Relaxed structures: Sb4Te3

In Sb4Te3, one Sb atom in 16 (6-fold site) was replaced by Zr, Pd or Hf. All runs used one cell of 28 atoms, in which the atoms and the lattice relaxed.

Zr substituting for Sb (6-fold site) in Sb4Te3 (R-3m), 1 in 16, relaxed in r2SCAN (doubtful):
{"group": "R3m", "cell": {"a": 8.603, "c": 43.94}, "sites": [["Sb", "3a", 0, 0, 0.1509], ["Sb", "3a", 0, 0, 0.2816], ["Sb", "3a", 0, 0, 0.8511], ["Sb", "9b", 0.0012, 0.5006, 0.1503], ["Sb", "9b", 0.0016, 0.5008, 0.2888], ["Sb", "9b", 0.002, 0.501, 0.7134], ["Sb", "9b", 0.167, 0.3339, 0.1854], ["Te", "3a", 0, 0, 0.0002], ["Te", "3a", 0, 0, 0.4179], ["Te", "3a", 0, 0, 0.5834], ["Te", "9b", 0.0014, 0.5007, 0.5819], ["Te", "9b", 0.0185, 0.5093, 0.4146], ["Te", "9b", 0.1737, 0.3474, 0.3348], ["Zr", "3a", 0, 0, 0.7074]]}

Zr substituting for Sb (6-fold site) in Sb4Te3 (R-3m), 1 in 16, relaxed in PBEsol (doubtful: it relaxed to a cell whose proportions differ from the given one's by over 8%):
{"group": "R3m", "cell": {"a": 8.596, "c": 40.566}, "sites": [["Sb", "3a", 0, 0, 0.1483], ["Sb", "3a", 0, 0, 0.7188], ["Sb", "3a", 0, 0, 0.8509], ["Sb", "9b", 0.0011, 0.5006, 0.1471], ["Sb", "9b", 0.1668, 0.3336, 0.0471], ["Sb", "9b", 0.1671, 0.3341, 0.1854], ["Sb", "9b", 0.1674, 0.3349, 0.6176], ["Te", "3a", 0, 0, 0.422], ["Te", "3a", 0, 0, 0.5767], ["Te", "3a", 0, 0, 0.9997], ["Te", "9b", 0.0126, 0.5063, 0.9977], ["Te", "9b", 0.1678, 0.3356, 0.7563], ["Te", "9b", 0.177, 0.3541, 0.9132], ["Zr", "3a", 0, 0, 0.2901]]}

Pd substituting for Sb (6-fold site) in Sb4Te3 (R-3m), 1 in 16, relaxed in r2SCAN:
{"group": "R3m", "cell": {"a": 8.55, "c": 41.977}, "sites": [["Pd", "3a", 0, 0, 0.2882], ["Sb", "3a", 0, 0, 0.1476], ["Sb", "3a", 0, 0, 0.707], ["Sb", "3a", 0, 0, 0.8564], ["Sb", "9b", 0.004, 0.502, 0.8522], ["Sb", "9b", 0.1674, 0.3348, 0.0463], ["Sb", "9b", 0.168, 0.336, 0.6187], ["Sb", "9b", 0.1695, 0.339, 0.484], ["Te", "3a", 0, 0, 0.4216], ["Te", "3a", 0, 0, 0.5784], ["Te", "3a", 0, 0, 0.9999], ["Te", "9b", 0.0073, 0.5037, 0.4191], ["Te", "9b", 0.02, 0.51, 0.9974], ["Te", "9b", 0.1777, 0.3554, 0.916]]}

Pd substituting for Sb (6-fold site) in Sb4Te3 (R-3m), 1 in 16, relaxed in PBEsol:
{"group": "R3m", "cell": {"a": 8.477, "c": 40.152}, "sites": [["Pd", "3a", 0, 0, 0.2866], ["Sb", "3a", 0, 0, 0.1454], ["Sb", "3a", 0, 0, 0.7079], ["Sb", "3a", 0, 0, 0.8579], ["Sb", "9b", 0.0049, 0.5025, 0.8529], ["Sb", "9b", 0.1676, 0.3351, 0.6178], ["Sb", "9b", 0.1679, 0.3358, 0.0479], ["Sb", "9b", 0.1701, 0.3401, 0.4824], ["Te", "3a", 0, 0, 0.0003], ["Te", "3a", 0, 0, 0.4259], ["Te", "3a", 0, 0, 0.5752], ["Te", "9b", 0.0089, 0.5044, 0.4228], ["Te", "9b", 0.0245, 0.5122, 0.9967], ["Te", "9b", 0.1793, 0.3587, 0.9131]]}

Hf substituting for Sb (6-fold site) in Sb4Te3 (R-3m), 1 in 16, relaxed in r2SCAN (doubtful):
{"group": "R3m", "cell": {"a": 8.614, "c": 43.781}, "sites": [["Hf", "3a", 0, 0, 0.7073], ["Sb", "3a", 0, 0, 0.151], ["Sb", "3a", 0, 0, 0.2812], ["Sb", "3a", 0, 0, 0.8513], ["Sb", "9b", 0.001, 0.5005, 0.2887], ["Sb", "9b", 0.0011, 0.5005, 0.7132], ["Sb", "9b", 0.0012, 0.5006, 0.1504], ["Sb", "9b", 0.167, 0.3341, 0.1856], ["Te", "3a", 0, 0, 0.0001], ["Te", "3a", 0, 0, 0.4179], ["Te", "3a", 0, 0, 0.5833], ["Te", "9b", 0.0022, 0.5011, 0.5817], ["Te", "9b", 0.0219, 0.5109, 0.4143], ["Te", "9b", 0.1745, 0.3491, 0.3353]]}

Hf substituting for Sb (6-fold site) in Sb4Te3 (R-3m), 1 in 16, relaxed in PBEsol:
{"group": "R3m", "cell": {"a": 8.6, "c": 40.526}, "sites": [["Hf", "3a", 0, 0, 0.7098], ["Sb", "3a", 0, 0, 0.1489], ["Sb", "3a", 0, 0, 0.2811], ["Sb", "3a", 0, 0, 0.8517], ["Sb", "9b", 0.0001, 0.5001, 0.2863], ["Sb", "9b", 0.001, 0.5005, 0.1479], ["Sb", "9b", 0.0013, 0.5007, 0.7157], ["Sb", "9b", 0.1671, 0.3342, 0.1861], ["Te", "3a", 0, 0, 0.0004], ["Te", "3a", 0, 0, 0.4233], ["Te", "3a", 0, 0, 0.578], ["Te", "9b", 0.0025, 0.5012, 0.5771], ["Te", "9b", 0.0235, 0.5117, 0.4199], ["Te", "9b", 0.1739, 0.3478, 0.336]]}
